Relaxed point defects in V2C (P-3m1)

Each is one defect in a periodic cell, named by the atoms that it adds and removes. Nearby atoms may have rearranged, and its site needn't be the most stable one. Unless it was free, the lattice is the bulk crystal's, which may come from another functional.

Na in place of one V atom (C24NaV47), relaxed in r2SCAN:
72
Lattice="8.6306 4.9829 0 -8.6306 4.9829 0 28.7688 0 9.0043" pbc="T T T"
C -5.775 4.994 0.002
C 0.001 4.959 0.002
C 5.774 4.996 0.002
V 2.872 1.679 1.125
V 5.754 1.661 1.149
V -1.451 4.139 1.125
V 1.454 4.137 1.125
V 7.21 4.148 1.125
V 10.048 4.147 1.125
V 4.332 4.162 1.142
V 0 6.624 1.142
V 2.877 6.644 1.149
V 5.759 6.665 1.125
V 4.298 9.145 1.142
Na 8.631 6.644 1.376
V 8.628 3.341 3.346
V 14.402 3.314 3.346
V 11.492 8.293 3.346
V 10.075 0.848 3.35
V 5.74 3.307 3.354
V 11.52 3.309 3.35
V 4.298 5.81 3.35
V 7.117 5.774 3.415
V 10.141 5.768 3.415
V 12.965 5.809 3.354
V 15.817 5.833 3.354
V 8.634 8.39 3.415
C 10.069 2.494 4.495
C 12.948 2.49 4.495
C 15.826 2.492 4.51
C 18.699 2.488 4.51
C 8.628 4.986 4.51
C 11.526 4.97 4.518
C 14.388 4.983 4.499
C 17.263 5.006 4.518
C 20.136 4.982 4.495
C 22.995 4.973 4.518
C 12.944 7.471 4.499
C 15.821 7.478 4.499
V 17.261 1.661 5.644
V 20.142 1.658 5.649
V 12.953 4.149 5.645
V 21.57 4.148 5.645
V 15.823 4.157 5.649
V 24.449 4.151 5.649
V 14.384 6.644 5.647
V 20.138 6.644 5.631
V 17.261 6.652 5.645
V 18.711 4.15 5.653
V 23.012 6.655 5.653
V 18.692 9.127 5.653
V 20.137 3.279 7.828
V 25.856 3.345 7.828
V 23.053 8.325 7.828
V 24.469 0.843 7.859
V 22.997 3.329 7.859
V 28.771 3.287 7.878
V 18.729 5.833 7.878
V 21.545 5.829 7.878
V 24.437 5.822 7.859
V 27.332 5.795 7.859
V 30.21 5.794 7.859
V 25.907 8.315 7.859
C 27.259 2.534 8.938
C 30.28 2.532 8.938
C 20.137 4.899 8.938
C 24.441 2.499 9
C 25.88 4.99 9
C 31.658 4.99 9
C 24.466 7.481 9
C 27.33 7.461 9
C 30.207 7.46 9
